Relaxed structures from a DFT study of these cases:
- an O vacancy near the interface of amorphous SiO2 on amorphous InGaZnO4 (model 2)
- an O vacancy with added NH near the interface of amorphous SiO2 on amorphous InGaZnO4 (model 2)

They can include metastable forms and reference structures, such as a clean host or a free molecule. Learned potentials proposed many of the starting structures, and made any amorphous part.

A periodic cell (Ga20HIn20NO149Si35Zn20, charge +1, net moment 1 μB), relaxed in r2SCAN:
246
Lattice="11 0 0 0 11 0 0 0 26.7144" pbc="T T T"
In 8.413 5.809 0.098
In 10.992 9.043 0.059
Zn 9.021 1.17 0.231
O 6.985 1.471 0.17
O 3.526 9.062 0.163
O 7.244 3.976 0.544
Zn 10.729 3.522 0.606
O 6.723 6.928 0.754
O 6.788 9.5 0.908
Zn 5.885 0.187 0.974
O 9.739 10.553 0.988
Ga 2.538 10.532 1.102
Zn 2.66 7.578 1.244
O 9.725 7.809 1.282
Zn 2.349 2.564 1.72
O 3.951 6.252 1.701
O 4.218 0.07 1.794
O 9.543 2.425 1.799
O 1.43 9.191 1.814
O 1.015 4.095 2.014
O 9.075 5.341 2.106
O 1.611 0.862 2.156
Zn 10.703 6.564 2.346
In 8.485 9.232 2.251
Zn 10.558 0.732 2.435
In 7.885 3.456 2.576
In 5.716 6.675 2.589
O 3.49 3.328 3.009
O 1.473 6.849 2.953
In 2.819 5.257 3.185
O 6.588 2.021 3.35
O 7.455 7.659 3.463
Ga 4.541 10.276 3.459
O 8.925 10.819 3.531
Ga 1.604 8.608 3.634
O 6.74 5.087 3.652
O 3.509 8.77 3.713
In 0.035 3.612 3.774
Ga 8.481 6.005 3.835
O 6.339 10.201 3.763
Zn 4.81 2.405 4.019
Zn 1.899 0.838 4.239
O 0.148 1.649 4.26
Ga 7.353 0.676 4.388
O 9.13 4.088 4.402
O 4.419 6.27 4.434
O 10.048 6.767 4.434
O 3.832 0.644 4.481
O 0.895 10.025 4.625
Zn 10.07 0.113 5.139
O 1.511 4.654 5.082
Zn 6.855 8.7 5.111
Ga 5.72 5.164 5.33
Ga 3.689 7.731 5.452
O 8.597 1.351 5.626
O 4.563 3.651 5.616
O 1.765 7.792 5.558
O 4.992 9.033 5.967
Ga 2.744 3.62 6.106
In 0.234 6.341 6.107
O 8.271 9.587 6.112
O 6.127 0.991 6.227
O 6.63 6.769 6.152
O 2.346 1.804 6.304
In 8.987 3.256 6.384
O 7.025 4.265 6.422
In 4.257 0.105 6.497
Ga 1.067 9.486 6.467
O 10.944 10.968 6.936
O 9.534 5.328 7.122
O 3.922 6.707 7.056
Zn 7.799 0.399 7.247
Zn 6.086 2.721 7.226
Ga 7.72 5.832 7.338
O 2.658 9.912 7.273
Ga 0.843 1.493 7.4
O 10.834 3.022 7.393
Zn 5.523 7.767 7.479
O 10.861 8.323 7.473
Ga 9.059 8.875 7.566
O 2.758 4.118 7.872
O 7.988 2.275 8.098
O 1.028 6.109 8.24
Ga 2.929 5.926 8.354
O 8.272 7.426 8.396
O 4.375 0.662 8.584
Zn 10.898 4.526 8.613
Zn 3.274 2.501 8.826
O 8.35 10.162 8.774
O 5.378 3.108 8.984
O 5.394 8.762 9.04
O 1.584 1.467 9.093
O 7.116 5.343 9.083
In 3.53 9.747 9.158
Ga 0.609 7.797 9.262
O 2.526 7.812 9.614
Ga 8.532 2.707 9.767
O 4.08 5.748 9.846
Ga 8.692 6.189 9.841
Ga 5.601 4.675 9.912
Zn 9.792 10.639 10.015
O 9.424 4.391 10.089
O 0.381 9.537 10.064
O 9.895 1.552 10.203
In 7.048 9.034 10.205
In 5.239 1.419 10.398
O 10.359 7.003 10.408
Ga 0.635 2.033 10.535
O 3.614 2.705 10.79
O 0.914 3.829 10.998
O 3.435 10.634 11.047
O 7.292 2.164 11.07
Ga 3.608 7.12 11.114
O 7.856 7.206 11.165
O 6.045 10.662 11.265
O 8.679 9.793 11.534
Ga 2.666 3.948 11.665
In 1.523 10.105 11.697
O 5.925 4.754 11.757
O 5.224 7.911 11.804
Zn 10.315 4.483 12.038
O 0.869 1.054 12.052
In 9.627 8.014 12.221
O 2.92 5.726 12.28
O 2.708 8.347 12.346
In 7.561 0.434 12.443
Zn 7.059 3.436 12.649
In 6.554 6.522 12.648
In 4.424 9.722 12.675
O 10.833 6.267 13.034
Zn 1.6 7.056 13.245
N 8.646 4.368 13.276
O 0.271 9.025 13.265
O 2.769 3.338 13.403
O 6.172 1.94 13.495
O 8.222 7.308 13.816
O 2.285 10.644 13.837
In 1.319 1.823 13.907
O 10.659 3.159 13.852
H 10.523 6.091 13.938
O 8.806 0.613 13.976
O 5.631 10.536 14.113
In 3.53 4.994 14.285
O 5.311 6.187 14.372
Si 1.048 9.829 14.485
Si 5.625 1.041 14.736
Si 9.471 3.814 14.725
O 2.22 6.427 15.114
O 0.064 10.979 15.07
O 4.151 1.494 15.239
Si 9.435 10.84 15.203
Si 8.177 7.934 15.325
O 9.05 9.273 15.264
O 8.491 2.925 15.643
O 4.039 8.22 15.554
Si 5.314 7.227 15.658
O 6.61 8.154 15.672
O 1.435 8.826 15.677
O 1.738 2.484 15.769
O 10.041 4.969 15.756
Si 2.555 7.734 16.048
O 6.561 1.189 16.056
Si 3.249 2.406 16.21
O 4.007 3.954 16.181
O 8.737 7.012 16.504
O 9.047 0.518 16.609
Si 7.979 1.725 16.608
O 5.147 6.237 16.921
Si 9.501 5.731 17.113
Si 4.754 4.758 17.444
O 2.604 7.556 17.63
O 3.264 1.949 17.74
O 6.055 3.964 17.879
O 8.501 4.828 17.985
O 7.914 2.253 18.128
O 10.636 6.257 18.132
O 0.808 0.798 18.416
Si 7.491 3.733 18.599
O 3.709 4.843 18.64
Si 2.074 1.783 18.826
Si 2.636 7.949 19.206
O 1.45 3.207 19.262
O 9.9 9.795 19.252
O 3.053 9.484 19.468
Si 10.898 0.063 19.564
Si 10.91 6.59 19.713
O 1.19 7.564 19.787
O 2.918 1.102 20.03
O 3.714 7.059 19.994
Si 3.852 5.468 20.143
O 7.42 3.825 20.198
O 9.977 1.158 20.347
O 9.732 7.453 20.43
O 0.168 5.176 20.478
Si 9.32 9.016 20.604
O 0.996 10.495 20.624
Si 2.593 10.611 20.555
Si 1.3 4.02 20.658
O 5.316 5.243 20.703
O 2.698 4.77 21.019
O 7.728 9.073 20.962
Si 6.518 4.445 21.4
Si 9.424 0.62 21.786
O 1.018 2.909 21.796
O 9.852 10.008 21.832
O 7.801 0.568 21.874
O 3.207 10.469 22.011
Si 7.266 10.045 22.214
O 5.854 3.264 22.269
O 7.351 5.485 22.274
O 5.674 9.911 22.314
O 10.062 1.552 22.935
Si 4.424 10.623 23.039
Si 0.484 2.297 23.187
O 4.879 1.122 23.407
O 9.628 5.009 23.412
O 8.815 7.429 23.37
Si 8.27 5.902 23.535
Si 5.302 2.652 23.637
O 7.864 9.77 23.704
O 1.4 1.243 24.034
O 3.946 3.385 24.203
O 0.487 3.505 24.245
O 0.942 6.033 24.289
Si 8.877 8.693 24.383
O 3.917 9.935 24.399
Si 10.784 4.918 24.51
O 6.458 2.85 24.768
O 3.211 7.372 24.816
O 10.32 9.188 24.836
O 7.566 5.661 24.939
Si 2.054 6.398 25.406
Si 4.005 8.672 25.388
O 5.582 8.317 25.461
Si 1.21 1.284 25.659
Si 3.461 3.548 25.734
O 8.163 8.22 25.792
O 2.75 4.984 25.934
O 10.241 4.93 26.061
O 10.787 1.843 26.199
O 2.379 2.383 26.271
O 1.538 10.823 26.262
Si 6.368 2.933 26.388
O 1.297 7.168 26.611
Si 6.741 8.268 26.55
O 4.76 3.202 26.689

A periodic cell (Ga20HIn20NO149Si35Zn20, charge +2), relaxed in r2SCAN:
246
Lattice="11 0 0 0 11 0 0 0 26.7144" pbc="T T T"
In 8.368 5.764 0.065
In 10.991 9.052 0.083
Zn 9.005 1.186 0.228
O 6.971 1.459 0.181
O 3.523 9.062 0.178
O 7.224 3.956 0.549
Zn 10.72 3.531 0.6
O 6.709 6.908 0.76
Zn 5.865 0.158 0.941
O 6.786 9.483 0.915
O 9.725 10.582 1.035
Ga 2.541 10.533 1.114
Zn 2.65 7.581 1.249
O 9.736 7.865 1.341
Zn 2.334 2.563 1.703
O 3.934 6.246 1.7
O 4.218 0.072 1.805
O 9.539 2.433 1.806
O 1.43 9.2 1.83
O 1.008 4.094 2.011
O 9.065 5.354 2.089
O 1.611 0.861 2.194
Zn 10.692 6.565 2.342
In 8.45 9.234 2.287
Zn 10.544 0.747 2.458
In 7.873 3.452 2.578
In 5.703 6.661 2.589
O 1.466 6.855 2.943
O 3.454 3.307 3.024
In 2.803 5.251 3.179
O 6.585 2.029 3.386
O 7.442 7.65 3.473
Ga 4.552 10.264 3.46
O 8.941 10.844 3.545
O 6.735 5.079 3.647
Ga 1.596 8.609 3.646
O 3.505 8.769 3.721
In 0.027 3.613 3.769
Ga 8.476 6.001 3.828
O 6.357 10.192 3.764
Zn 4.793 2.398 4.013
O 0.12 1.636 4.245
Zn 1.903 0.864 4.29
Ga 7.318 0.684 4.436
O 9.121 4.075 4.397
O 4.412 6.254 4.428
O 10.044 6.75 4.434
O 3.846 0.624 4.5
O 0.872 10.027 4.639
O 1.501 4.658 5.071
Zn 6.864 8.676 5.129
Zn 10.06 0.059 5.161
Ga 5.716 5.149 5.326
Ga 3.688 7.716 5.448
O 4.559 3.635 5.617
O 1.76 7.79 5.55
O 8.624 1.32 5.651
O 5.007 9.011 5.966
Ga 2.735 3.624 6.092
In 0.226 6.334 6.115
O 8.314 9.568 6.089
O 6.166 0.966 6.215
O 2.289 1.814 6.233
O 6.622 6.75 6.153
In 8.992 3.26 6.386
O 7.024 4.247 6.412
In 4.299 0.053 6.502
Ga 1.071 9.472 6.479
O 10.943 10.967 6.934
O 3.915 6.691 7.046
O 9.53 5.319 7.126
Zn 6.084 2.712 7.225
Zn 7.823 0.389 7.286
Ga 7.716 5.817 7.338
O 2.664 9.906 7.267
Ga 0.836 1.499 7.394
O 10.823 3.021 7.407
Zn 5.515 7.737 7.492
O 10.864 8.316 7.476
Ga 9.057 8.853 7.573
O 2.755 4.106 7.86
O 7.976 2.271 8.091
O 1.027 6.097 8.233
Ga 2.927 5.92 8.356
O 8.257 7.41 8.392
O 4.385 0.65 8.565
Zn 10.908 4.517 8.641
Zn 3.294 2.504 8.82
O 8.348 10.139 8.774
O 5.371 3.088 8.98
O 5.39 8.76 9.031
O 1.608 1.465 9.069
O 7.123 5.312 9.078
In 3.522 9.737 9.162
Ga 0.615 7.788 9.268
O 2.533 7.79 9.602
Ga 8.53 2.685 9.77
O 4.091 5.734 9.834
Ga 8.69 6.173 9.842
Ga 5.606 4.655 9.915
Zn 9.783 10.614 10.038
O 9.909 1.533 10.148
O 9.418 4.37 10.105
O 0.396 9.535 10.058
In 7.033 8.998 10.225
In 5.221 1.391 10.415
O 10.354 6.997 10.392
Ga 0.641 2.023 10.508
O 3.608 2.7 10.782
O 0.908 3.825 10.967
O 3.443 10.639 11.043
O 7.288 2.131 11.06
Ga 3.629 7.103 11.113
O 7.856 7.18 11.164
O 6.038 10.635 11.263
O 8.671 9.772 11.536
Ga 2.657 3.948 11.657
In 1.529 10.103 11.7
O 5.925 4.719 11.754
O 5.249 7.882 11.806
O 0.851 1.056 12.035
Zn 10.301 4.449 12.04
In 9.626 7.993 12.226
O 2.92 5.72 12.267
O 2.721 8.341 12.326
In 7.529 0.396 12.473
Zn 7.092 3.405 12.632
In 6.587 6.47 12.668
In 4.428 9.694 12.678
O 10.837 6.25 13.009
Zn 1.598 7.06 13.236
N 8.614 4.41 13.251
O 0.281 9.005 13.263
O 2.742 3.339 13.393
O 6.147 1.942 13.48
O 10.634 3.233 13.819
O 8.224 7.332 13.817
O 2.281 10.639 13.815
O 8.841 0.664 13.933
In 1.292 1.825 13.885
H 10.527 6.079 13.916
O 5.639 10.543 14.098
In 3.516 4.992 14.284
O 5.303 6.173 14.367
Si 1.049 9.826 14.48
Si 5.605 1.05 14.73
Si 9.41 3.86 14.701
O 0.066 10.99 15.042
O 2.206 6.435 15.099
O 4.126 1.49 15.232
O 9.01 9.324 15.229
Si 9.433 10.878 15.175
Si 8.173 7.964 15.324
O 4.034 8.211 15.546
O 8.444 2.949 15.604
O 1.699 2.477 15.745
O 9.999 4.986 15.749
Si 5.306 7.212 15.657
O 6.602 8.139 15.675
O 1.437 8.839 15.68
O 6.549 1.194 16.043
Si 2.549 7.734 16.047
Si 3.213 2.399 16.198
O 3.964 3.948 16.177
O 8.777 7.074 16.503
O 9.052 0.564 16.577
Si 7.963 1.75 16.59
O 5.127 6.219 16.915
Si 9.473 5.753 17.111
Si 4.718 4.746 17.445
O 2.592 7.55 17.626
O 3.208 1.938 17.724
O 6.006 3.932 17.878
O 8.42 4.875 17.947
O 7.916 2.281 18.106
O 10.609 6.226 18.151
O 0.768 0.792 18.428
Si 7.457 3.749 18.583
O 3.675 4.842 18.64
Si 2.038 1.774 18.832
Si 2.614 7.943 19.206
O 1.422 3.2 19.272
O 9.869 9.788 19.273
O 3.027 9.478 19.469
Si 10.868 0.056 19.581
Si 10.889 6.578 19.727
O 1.166 7.557 19.78
O 2.895 1.093 20.026
O 3.688 7.054 19.998
Si 3.828 5.463 20.144
O 7.403 3.834 20.183
O 9.95 1.148 20.372
O 9.713 7.443 20.448
O 0.151 5.17 20.501
Si 9.3 9.004 20.625
O 0.972 10.49 20.636
Si 2.569 10.602 20.557
Si 1.283 4.013 20.668
O 5.296 5.24 20.697
O 2.683 4.758 21.027
O 7.709 9.057 20.991
Si 6.508 4.456 21.389
Si 9.406 0.606 21.812
O 1.004 2.9 21.808
O 7.783 0.554 21.915
O 9.832 9.993 21.858
O 3.185 10.46 22.015
O 7.353 5.506 22.244
Si 7.245 10.03 22.238
O 5.857 3.281 22.28
O 5.654 9.9 22.337
O 10.05 1.539 22.959
Si 4.401 10.624 23.042
Si 0.471 2.289 23.196
O 4.851 1.13 23.393
O 9.613 4.987 23.411
O 8.842 7.415 23.396
Si 8.262 5.894 23.517
Si 5.287 2.653 23.631
O 7.834 9.74 23.735
O 1.389 1.236 24.048
O 3.934 3.389 24.209
O 0.479 3.497 24.259
O 0.923 6.035 24.3
Si 8.866 8.682 24.402
O 3.904 9.946 24.417
Si 10.771 4.91 24.506
O 6.438 2.829 24.775
O 3.195 7.376 24.832
O 7.529 5.642 24.909
O 10.292 9.221 24.876
Si 2.036 6.399 25.414
Si 3.996 8.675 25.394
O 5.573 8.317 25.474
Si 1.195 1.284 25.667
Si 3.446 3.55 25.736
O 8.164 8.177 25.813
O 2.732 4.984 25.945
O 10.218 4.93 26.059
O 10.772 1.84 26.215
O 2.362 2.384 26.286
O 1.52 10.829 26.292
Si 6.343 2.915 26.389
O 1.28 7.171 26.623
Si 6.736 8.248 26.557
O 4.74 3.195 26.7

A periodic cell (Ga20HIn20NO149Si35Zn20, charge +1, net moment 1 μB), relaxed in r2SCAN:
246
Lattice="11 0 0 0 11 0 0 0 26.7144" pbc="T T T"
O 4.77 3.185 0.004
In 0.023 9.054 0.033
In 8.429 5.802 0.056
Zn 9.046 1.183 0.22
O 7.014 1.476 0.194
O 3.563 9.067 0.153
O 7.255 3.988 0.546
Zn 10.764 3.529 0.588
O 6.727 6.918 0.715
O 6.843 9.499 0.88
Zn 5.916 0.168 0.959
O 9.775 10.568 0.965
Ga 2.568 10.539 1.085
Zn 2.692 7.592 1.238
O 9.766 7.834 1.269
Zn 2.377 2.568 1.716
O 3.98 6.257 1.682
O 4.249 0.077 1.776
O 9.58 2.442 1.783
O 1.464 9.2 1.8
O 1.049 4.108 1.994
O 1.646 0.865 2.143
O 9.107 5.362 2.067
In 8.531 9.252 2.233
Zn 10.748 6.575 2.301
Zn 10.598 0.746 2.412
In 7.924 3.474 2.561
In 5.745 6.689 2.563
O 1.506 6.862 2.945
O 3.501 3.326 3.023
In 2.848 5.266 3.162
O 6.63 2.046 3.346
O 7.486 7.678 3.424
Ga 4.579 10.285 3.441
O 8.964 10.848 3.504
O 6.776 5.11 3.627
Ga 1.649 8.625 3.616
O 3.557 8.774 3.687
O 6.381 10.221 3.735
In 0.073 3.625 3.756
Ga 8.52 6.035 3.792
Zn 4.85 2.411 4.004
Zn 1.945 0.865 4.228
O 0.18 1.663 4.234
Ga 7.397 0.692 4.367
O 9.169 4.122 4.374
O 4.445 6.279 4.418
O 10.08 6.803 4.396
O 3.884 0.648 4.47
O 0.94 10.046 4.603
Zn 10.102 0.132 5.115
O 1.552 4.679 5.054
Zn 6.894 8.716 5.079
Ga 5.756 5.186 5.298
Ga 3.737 7.742 5.44
O 1.819 7.821 5.54
O 8.633 1.384 5.608
O 4.617 3.664 5.596
O 5.032 9.055 5.943
In 0.283 6.375 6.049
O 8.319 9.624 6.047
Ga 2.793 3.636 6.061
O 6.655 6.811 6.106
O 6.169 1.022 6.225
O 2.377 1.826 6.225
In 9.01 3.297 6.353
O 7.057 4.304 6.402
Ga 1.115 9.524 6.439
In 4.315 0.109 6.489
O 10.983 0.001 6.909
O 9.556 5.389 7.081
O 3.985 6.731 7.063
Zn 7.845 0.468 7.234
Zn 6.119 2.76 7.213
Ga 0.887 1.536 7.332
O 10.882 3.071 7.305
Ga 7.744 5.883 7.286
O 2.699 9.94 7.263
O 10.897 8.365 7.435
Zn 5.568 7.818 7.475
Ga 9.101 8.929 7.506
O 2.841 4.117 7.829
O 8.026 2.348 8.093
O 1.093 6.147 8.158
Ga 2.976 5.918 8.329
O 8.256 7.515 8.346
Zn 10.931 4.581 8.5
O 4.428 0.689 8.582
O 8.42 10.23 8.716
Zn 3.353 2.515 8.811
O 1.657 1.501 9.007
O 5.473 3.115 9.006
O 7.08 5.449 9.033
O 5.431 8.854 9.014
Ga 0.651 7.85 9.203
In 3.528 9.797 9.168
O 2.557 7.833 9.596
Ga 8.59 2.771 9.766
Ga 8.646 6.275 9.783
Ga 5.62 4.71 9.895
O 4.025 5.69 9.897
Zn 9.908 10.687 9.925
O 9.44 4.485 10.02
O 0.479 9.576 10.039
O 9.973 1.611 10.057
In 7.124 9.114 10.131
O 10.377 6.984 10.264
In 5.299 1.416 10.41
Ga 0.695 2.136 10.41
O 1.101 3.96 10.685
O 3.703 2.716 10.791
O 7.423 2.211 11.143
Ga 3.508 7.175 11.135
O 3.439 10.693 11.051
O 7.846 7.276 11.152
O 6.127 10.681 11.294
Zn 10.819 5.207 11.422
O 8.788 9.843 11.444
Ga 2.791 4.063 11.549
O 6.024 4.785 11.732
O 5.151 7.918 11.741
In 1.5 10.204 11.769
O 0.884 1.189 11.93
O 2.857 5.816 12.268
In 9.574 8.037 12.307
In 7.723 0.451 12.427
O 2.645 8.446 12.398
In 6.465 6.599 12.632
In 4.455 9.729 12.604
Zn 6.948 3.406 12.716
O 10.726 6.376 12.877
O 2.695 3.465 13.296
Zn 1.389 7.199 13.283
O 0.18 9.141 13.316
O 6.233 1.782 13.477
In 1.232 1.997 13.806
O 10.382 2.987 13.775
O 8.088 7.295 13.834
O 1.977 10.916 13.921
N 8.05 4.266 14.142
O 5.311 10.485 14.24
O 8.323 10.802 14.209
In 3.353 5.097 14.306
O 5.223 6.226 14.396
Si 0.847 9.98 14.58
Si 5.501 1.003 14.726
H 7.561 4.906 14.773
Si 9.491 3.549 14.951
O 4.072 1.688 15.088
O 2.102 6.556 15.093
O 10.732 10.918 15.275
Si 8.121 7.657 15.431
Si 9.193 10.422 15.474
O 3.994 8.272 15.599
O 1.661 2.688 15.672
Si 5.239 7.254 15.704
O 9.21 8.805 15.681
O 1.425 8.983 15.695
O 8.647 2.465 15.806
O 6.597 8.092 15.788
O 10.174 4.593 15.999
Si 2.483 7.837 16.04
O 6.354 1.179 16.095
Si 3.157 2.5 16.129
O 3.916 4.038 16.202
O 8.443 6.413 16.4
Si 7.797 1.444 16.749
O 8.631 0.073 16.839
O 5.004 6.288 16.977
Si 9.496 5.463 17.2
Si 4.793 4.757 17.426
O 3.155 1.899 17.609
O 6.216 4.048 17.565
O 2.468 7.577 17.611
O 10.504 6.318 18.125
O 7.676 2.054 18.234
O 8.691 4.503 18.204
O 0.734 0.794 18.404
Si 7.415 3.606 18.583
Si 2.026 1.768 18.758
O 3.969 4.649 18.783
O 1.434 3.204 19.208
Si 2.564 7.927 19.187
O 9.896 9.771 19.283
O 2.995 9.451 19.485
Si 10.861 0.064 19.58
Si 10.839 6.577 19.712
O 1.142 7.52 19.812
O 2.911 1.089 19.931
O 3.681 7.01 19.872
O 7.075 3.799 20.124
Si 3.847 5.452 20.199
O 9.923 1.149 20.358
O 0.083 5.131 20.422
O 9.688 7.441 20.469
Si 2.575 10.628 20.529
Si 1.243 4.003 20.61
Si 9.3 9.008 20.632
O 0.978 10.546 20.645
O 2.608 4.794 20.981
O 5.19 5.375 21.038
O 7.707 9.082 20.979
Si 6.424 4.443 21.453
Si 9.406 0.613 21.813
O 0.988 2.882 21.75
O 7.785 0.566 21.926
O 9.837 10.002 21.856
O 3.216 10.546 21.976
O 7.45 5.383 22.225
Si 7.249 10.039 22.241
O 5.833 3.217 22.307
O 5.659 9.904 22.334
O 10.064 1.548 22.949
Si 4.403 10.617 23.044
Si 0.497 2.287 23.167
O 8.817 7.409 23.334
O 9.704 5.016 23.384
O 4.877 1.088 23.496
Si 8.319 5.864 23.495
Si 5.298 2.623 23.682
O 7.857 9.739 23.723
O 1.414 1.231 24.014
O 3.95 3.378 24.23
O 0.541 3.5 24.221
O 1.002 6.026 24.29
Si 8.894 8.661 24.361
O 3.85 9.878 24.355
Si 10.841 4.913 24.495
O 6.465 2.838 24.795
O 10.336 9.161 24.81
O 7.604 5.611 24.892
O 3.282 7.316 24.853
Si 2.092 6.378 25.428
O 5.623 8.373 25.433
Si 4.031 8.659 25.38
Si 1.224 1.276 25.64
Si 3.472 3.531 25.761
O 8.197 8.16 25.774
O 10.276 4.929 26.038
O 2.752 4.957 25.981
O 10.805 1.847 26.176
O 1.549 10.814 26.248
O 2.395 2.357 26.274
Si 6.38 2.928 26.411
Si 6.775 8.267 26.527
O 1.325 7.17 26.611

A periodic cell (Ga20HIn20NO149Si35Zn20), relaxed in r2SCAN:
246
Lattice="11 0 0 0 11 0 0 0 26.7144" pbc="T T T"
In 8.402 5.787 0.097
In 10.991 9.028 0.066
Zn 9.023 1.154 0.238
O 6.984 1.451 0.167
O 3.52 9.052 0.152
O 7.241 3.955 0.545
Zn 10.725 3.51 0.617
O 6.705 6.91 0.74
O 6.8 9.487 0.906
Zn 5.899 0.176 1.007
O 9.743 10.54 0.993
Ga 2.539 10.517 1.108
Zn 2.661 7.563 1.245
O 9.725 7.801 1.291
Zn 2.349 2.54 1.732
O 3.953 6.236 1.686
O 4.223 0.045 1.799
O 9.537 2.405 1.79
O 1.435 9.171 1.815
O 1.017 4.067 2.018
O 9.076 5.323 2.098
O 1.619 0.841 2.163
In 8.486 9.226 2.267
Zn 10.699 6.555 2.358
Zn 10.56 0.721 2.45
In 7.889 3.431 2.588
In 5.716 6.654 2.588
O 1.481 6.829 2.941
O 3.529 3.32 2.967
In 2.83 5.237 3.183
O 6.595 1.993 3.358
O 7.463 7.636 3.452
Ga 4.555 10.255 3.467
O 8.93 10.818 3.537
O 6.745 5.062 3.639
Ga 1.62 8.585 3.64
O 3.526 8.747 3.703
In 0.051 3.603 3.795
Ga 8.484 5.98 3.837
O 6.358 10.185 3.752
Zn 4.811 2.386 4.02
Zn 1.91 0.827 4.272
O 0.151 1.633 4.251
Ga 7.353 0.663 4.43
O 9.137 4.067 4.404
O 4.429 6.25 4.411
O 10.058 6.737 4.426
O 3.853 0.619 4.494
O 0.908 10.009 4.618
O 1.533 4.637 5.073
Zn 6.878 8.676 5.109
Zn 10.074 0.085 5.151
Ga 5.721 5.135 5.324
Ga 3.711 7.708 5.449
O 1.786 7.774 5.542
O 8.623 1.342 5.649
O 4.559 3.636 5.594
O 5.022 9.007 5.957
Ga 2.755 3.61 6.123
In 0.24 6.33 6.117
O 6.641 6.729 6.115
O 8.308 9.566 6.081
O 6.168 0.96 6.227
O 2.348 1.794 6.272
In 9.025 3.244 6.412
O 7.033 4.221 6.4
In 4.298 0.066 6.511
Ga 1.082 9.477 6.461
O 10.973 10.964 6.93
O 3.969 6.665 7.025
O 9.546 5.305 7.12
Zn 7.849 0.391 7.286
Zn 6.138 2.686 7.258
Ga 7.728 5.793 7.311
O 2.683 9.88 7.259
Ga 0.878 1.479 7.407
O 10.88 3.017 7.411
O 10.863 8.315 7.438
Zn 5.559 7.741 7.482
Ga 9.044 8.839 7.563
O 2.793 4.102 7.886
O 8.029 2.275 8.129
O 1.06 6.093 8.175
O 8.2 7.403 8.344
Ga 2.959 5.939 8.351
O 4.417 0.614 8.584
Zn 10.994 4.502 8.662
Zn 3.334 2.489 8.849
O 8.362 10.127 8.767
O 5.393 3.056 8.996
O 5.406 8.736 9.04
O 1.66 1.42 9.078
O 7.178 5.248 9.051
Ga 0.653 7.814 9.221
In 3.529 9.714 9.17
O 2.563 7.75 9.548
Ga 8.593 2.698 9.807
O 4.135 5.736 9.807
Ga 8.706 6.175 9.799
Ga 5.639 4.646 9.897
O 0.488 9.57 10.029
Zn 9.827 10.582 9.994
O 9.961 1.512 10.138
O 9.479 4.385 10.15
O 10.328 7.054 10.234
In 7.029 8.95 10.275
In 5.267 1.342 10.431
Ga 0.691 1.997 10.503
O 3.658 2.615 10.835
O 1.046 3.817 10.811
O 7.364 2.143 11.108
Ga 3.676 7.082 11.121
O 3.475 10.593 11.056
O 7.873 7.126 11.158
O 6.081 10.612 11.299
O 8.728 9.753 11.494
Ga 2.749 3.924 11.638
O 5.896 4.717 11.718
In 1.551 10.12 11.737
O 5.286 7.85 11.846
Zn 10.613 4.695 11.884
O 0.868 1.104 12.089
O 2.957 5.694 12.228
In 9.645 7.963 12.233
O 2.693 8.274 12.286
In 7.62 0.378 12.441
Zn 6.947 3.377 12.665
In 6.682 6.4 12.746
In 4.393 9.636 12.737
O 10.747 6.303 12.859
Zn 1.437 7.064 13.175
O 0.287 9.07 13.295
O 6.157 1.802 13.449
O 2.589 3.425 13.411
O 10.303 3.449 13.563
O 8.131 7.649 13.784
O 2.397 10.535 13.793
In 0.963 2.095 13.877
N 7.856 4.693 13.851
O 8.848 0.549 13.986
O 5.564 10.453 14.198
In 3.443 5.093 14.256
O 5.249 6.243 14.403
Si 1.109 9.874 14.484
H 7.172 4.701 14.613
Si 5.596 0.978 14.737
Si 9.243 4.016 14.676
O 0.128 0.07 15.026
O 2.152 6.517 15.075
O 4.146 1.546 15.212
Si 9.502 10.849 15.245
Si 8.163 8.024 15.354
O 9.129 9.302 15.465
O 8.533 2.88 15.594
O 4.009 8.26 15.619
O 1.64 2.501 15.719
Si 5.287 7.266 15.697
O 1.423 8.929 15.75
O 10.025 4.913 15.812
O 6.593 8.177 15.777
O 6.576 1.159 16.03
Si 2.506 7.78 16.049
Si 3.169 2.429 16.123
O 3.902 3.996 16.146
O 8.7 6.98 16.444
O 9.106 0.568 16.631
Si 7.99 1.729 16.575
O 5.091 6.25 16.949
Si 9.464 5.731 17.099
Si 4.693 4.756 17.411
O 2.526 7.52 17.629
O 3.172 1.961 17.656
O 6.004 3.941 17.788
O 8.428 4.87 17.99
O 7.887 2.272 18.092
O 10.579 6.265 18.145
O 0.752 0.795 18.4
Si 7.429 3.742 18.549
O 3.7 4.799 18.657
Si 2.026 1.782 18.776
Si 2.585 7.926 19.195
O 1.405 3.196 19.25
O 9.877 9.782 19.263
O 3.005 9.463 19.454
Si 10.861 0.063 19.559
Si 10.867 6.576 19.719
O 1.151 7.545 19.813
O 2.903 1.092 19.955
O 3.675 7.043 19.975
Si 3.816 5.454 20.143
O 7.322 3.816 20.15
O 9.934 1.148 20.351
O 0.12 5.154 20.479
O 9.699 7.441 20.454
Si 2.57 10.617 20.518
Si 1.259 4.005 20.647
Si 9.3 9.005 20.614
O 0.973 10.523 20.622
O 5.259 5.255 20.767
O 2.651 4.762 21.012
O 7.707 9.067 20.973
Si 6.48 4.429 21.392
Si 9.403 0.607 21.796
O 0.995 2.886 21.786
O 9.834 9.997 21.842
O 7.781 0.556 21.902
O 3.206 10.501 21.97
Si 7.249 10.03 22.23
O 5.841 3.234 22.267
O 7.357 5.439 22.261
O 5.658 9.891 22.326
O 10.048 1.538 22.942
Si 4.4 10.611 23.028
Si 0.475 2.279 23.185
O 4.869 1.099 23.428
O 9.633 4.994 23.409
O 8.797 7.405 23.364
Si 8.265 5.872 23.525
Si 5.296 2.631 23.64
O 7.854 9.744 23.717
O 1.39 1.223 24.03
O 3.943 3.37 24.203
O 0.489 3.489 24.239
O 0.946 6.015 24.291
Si 8.87 8.664 24.384
O 3.869 9.898 24.365
Si 10.786 4.901 24.51
O 6.457 2.83 24.767
O 3.226 7.337 24.823
O 10.314 9.155 24.837
O 7.562 5.628 24.93
Si 2.057 6.376 25.411
Si 3.998 8.658 25.38
O 5.584 8.338 25.453
Si 1.206 1.267 25.658
Si 3.458 3.525 25.737
O 8.16 8.184 25.792
O 2.744 4.958 25.939
O 10.237 4.912 26.058
O 10.784 1.832 26.194
O 2.378 2.359 26.265
O 1.532 10.807 26.265
Si 6.368 2.911 26.388
Si 6.738 8.258 26.55
O 1.299 7.154 26.607
O 4.76 3.179 26.685
